Relaxed surfaces of ZrNi2BCBe (I4mm)

Miller indices refer to the conventional cell with roughly a = 3.4 Å, c = 11.3 Å. A slab's termination, or an adsorbate's site, needn't be the most stable one. Unless it was free, the lattice is the bulk crystal's, which may come from another functional.

A (001) slab (3 B, 3 Be, 3 C, 6 Ni and 3 Zr atoms), relaxed in r2SCAN with the first 6 atoms held:
18
Lattice="3.3625 0 0 0 3.3625 0 0 0 30.3007" pbc="T T F"
Be 1.681 1.681 13.151
Ni 1.681 0 14.517
Ni 0 1.681 14.517
B 0 0 15.632
C 0 0 17.15
Zr 1.681 1.681 17.087
Be 0 0 7.58
Ni 1.681 0 8.853
Ni 0 1.681 8.853
B 1.681 1.681 9.984
Zr 0 0 11.417
C 1.681 1.681 11.498
Be 0 0 18.799
Ni 1.681 0 20.175
Ni 0 1.681 20.175
B 1.681 1.681 21.324
Zr 0 0 22.6
C 1.681 1.681 22.882

A (112) slab (5 B, 5 Be, 5 C, 10 Ni and 5 Zr atoms), relaxed in r2SCAN with the first 8 atoms held:
30
Lattice="4.7554 0 0 0 6.131 0 0 0 24.9958" pbc="T T F"
Be 2.378 5.807 10.921
B 0 1.962 11.883
Zr 2.378 3.304 12.448
Ni 1.189 0.474 12.547
Ni 3.567 0.474 12.547
C 0 3.361 12.472
Be 0 4.885 13.113
B 2.378 1.04 14.075
B 0 3.834 7.657
C 0 5.239 8.046
Ni 1.225 2.427 8.115
Ni 3.53 2.427 8.115
Zr 2.378 5.094 8.27
Be 0 0.669 8.583
B 2.378 2.883 9.66
Ni 1.185 1.38 10.311
Ni 3.57 1.38 10.311
Zr 0 4.165 10.341
C 2.378 4.274 10.307
Zr 0 2.352 14.538
C 2.378 2.459 14.662
Ni 1.181 5.723 14.779
Ni 3.575 5.723 14.779
Be 2.378 3.975 15.356
B 0 0.161 16.376
Zr 2.378 1.561 16.666
C 0 1.575 16.897
Ni 1.238 4.788 16.943
Ni 3.517 4.788 16.943
Be 0 3.132 17.401

A (110) slab (10 B, 10 Be, 10 C, 20 Ni and 10 Zr atoms), relaxed in r2SCAN:
60
Lattice="4.7554 0 0 0 11.3024 0 0 0 26.8884" pbc="T T F"
Ni 1.186 3.147 7.521
Ni 3.569 3.147 7.521
Be 2.378 1.639 8.522
C 0 5.691 8.63
C 2.378 11.295 8.615
B 0 4.2 8.727
Be 0 7.323 8.752
Zr 0 0.043 8.912
Zr 2.378 5.387 8.853
B 2.378 9.866 8.891
Ni 1.191 8.688 9.817
Ni 3.564 8.688 9.817
Ni 1.181 2.944 9.857
Ni 3.574 2.944 9.857
Be 2.378 7.261 10.992
B 0 9.777 11.014
Zr 2.378 0.272 11.138
Be 0 1.655 11.103
B 2.378 4.042 11.067
Zr 0 5.384 11.138
C 2.378 5.586 11.074
C 0 11.297 11.098
Ni 1.195 8.663 12.207
Ni 3.56 8.663 12.207
Ni 1.194 2.959 12.289
Ni 3.561 2.959 12.289
Be 0 7.284 13.345
Zr 2.378 5.543 13.448
C 0 5.627 13.445
B 2.378 9.752 13.417
Zr 0 11.194 13.44
C 2.378 11.278 13.443
Be 2.378 1.633 13.544
B 0 4.101 13.472
Ni 1.184 8.611 14.599
Ni 3.572 8.611 14.599
Ni 1.183 3.012 14.682
Ni 3.573 3.012 14.682
Zr 0 5.924 15.75
C 2.378 5.646 15.791
Be 2.378 7.306 15.785
B 0 9.694 15.822
Zr 2.378 11.035 15.751
C 0 11.237 15.814
Be 0 1.609 15.896
B 2.378 4.126 15.874
Ni 1.196 8.595 17.031
Ni 3.559 8.595 17.031
Ni 1.187 3.037 17.071
Ni 3.569 3.037 17.071
B 0 4.215 17.997
Zr 2.378 5.694 17.977
Zr 0 11.039 18.035
Be 2.378 1.672 18.137
B 2.378 9.851 18.161
C 2.378 0.04 18.258
C 0 5.644 18.274
Be 0 7.291 18.366
Ni 1.191 8.798 19.367
Ni 3.564 8.798 19.367

A (107) slab (16 B, 16 Be, 16 C, 32 Ni and 16 Zr atoms), relaxed in r2SCAN with the first 36 atoms held:
96
Lattice="6.7251 0 0 1.6813 13.0554 0 0 0 26.1937" pbc="T T F"
Ni 3.363 6.273 11.139
Ni 6.725 6.273 11.139
C 3.363 0.587 11.328
C 6.725 0.587 11.328
B 3.363 4.275 11.416
B 6.725 4.275 11.416
Be 1.681 9.895 11.363
Be 5.044 9.895 11.363
Ni 1.681 7.789 11.867
Ni 5.044 7.789 11.867
Zr 1.681 2.129 12
Zr 5.044 2.129 12
Ni 3.363 9.304 12.594
Ni 6.725 9.304 12.594
C 3.363 3.618 12.784
C 6.725 3.618 12.784
Be 1.681 12.927 12.818
Be 5.044 12.927 12.818
B 3.363 7.306 12.872
B 6.725 7.306 12.872
Ni 1.681 10.82 13.322
Ni 5.044 10.82 13.322
Zr 1.681 5.16 13.456
Zr 5.044 5.16 13.456
Ni 3.363 12.335 14.05
Ni 6.725 12.335 14.05
C 3.363 6.649 14.24
C 6.725 6.649 14.24
Be 3.363 2.902 14.274
Be 6.725 2.902 14.274
B 3.363 10.337 14.327
B 6.725 10.337 14.327
Ni 3.363 0.796 14.778
Ni 6.725 0.796 14.778
Zr 1.681 8.192 14.911
Zr 5.044 8.192 14.911
Ni 6.726 11.282 7.465
Ni 3.362 11.925 7.787
Zr 3.359 6.037 8.246
Zr 6.728 6.037 8.249
Ni 3.686 0.06 8.304
Ni 6.401 0.06 8.303
Be 1.68 3.714 8.407
Be 5.044 3.775 8.44
C 1.684 7.539 8.368
C 5.041 7.536 8.378
B 1.659 11.167 8.495
B 5.067 11.168 8.495
Ni 1.681 1.473 8.844
Ni 5.044 1.761 9.068
Zr 3.364 9.056 9.168
Zr 6.723 9.064 9.154
Ni 3.301 3.225 9.613
Ni 6.786 3.224 9.618
B 3.356 1.197 9.935
B 6.731 1.196 9.935
C 1.674 10.575 9.876
C 5.051 10.575 9.875
Be 1.682 6.935 9.993
Be 5.043 6.916 9.997
Ni 5.044 4.725 10.364
Ni 1.681 4.772 10.365
Zr 3.362 12.158 10.42
Zr 6.725 12.13 10.529
C 3.363 9.622 15.648
Ni 1.651 2.398 15.736
Ni 5.073 2.395 15.735
C 6.725 9.614 15.653
Be 6.727 5.977 15.826
B 1.68 0.243 15.862
B 5.045 0.237 15.863
Be 3.362 6.323 15.896
Ni 3.362 4.212 16.003
Zr 1.681 11.189 16.175
Zr 5.044 11.22 16.16
Ni 1.716 5.717 17.038
Ni 5.011 5.715 17.033
Be 3.366 9.018 17.202
Be 6.721 9.014 17.222
C 3.397 12.492 17.243
C 6.691 12.488 17.246
B 2.048 3.824 17.317
B 4.677 3.822 17.315
Ni 6.725 3.837 17.43
Zr 3.362 1.233 17.538
B 1.717 7.662 17.518
B 5.006 7.656 17.513
Zr 6.725 1.018 17.624
C 1.531 2.566 17.859
C 5.194 2.566 17.859
Ni 6.724 7.04 18.066
Be 3.387 11.076 18.247
Be 6.7 11.065 18.238
Ni 3.362 7.196 18.332
Ni 1.705 9.379 18.482
Ni 5.02 9.368 18.488
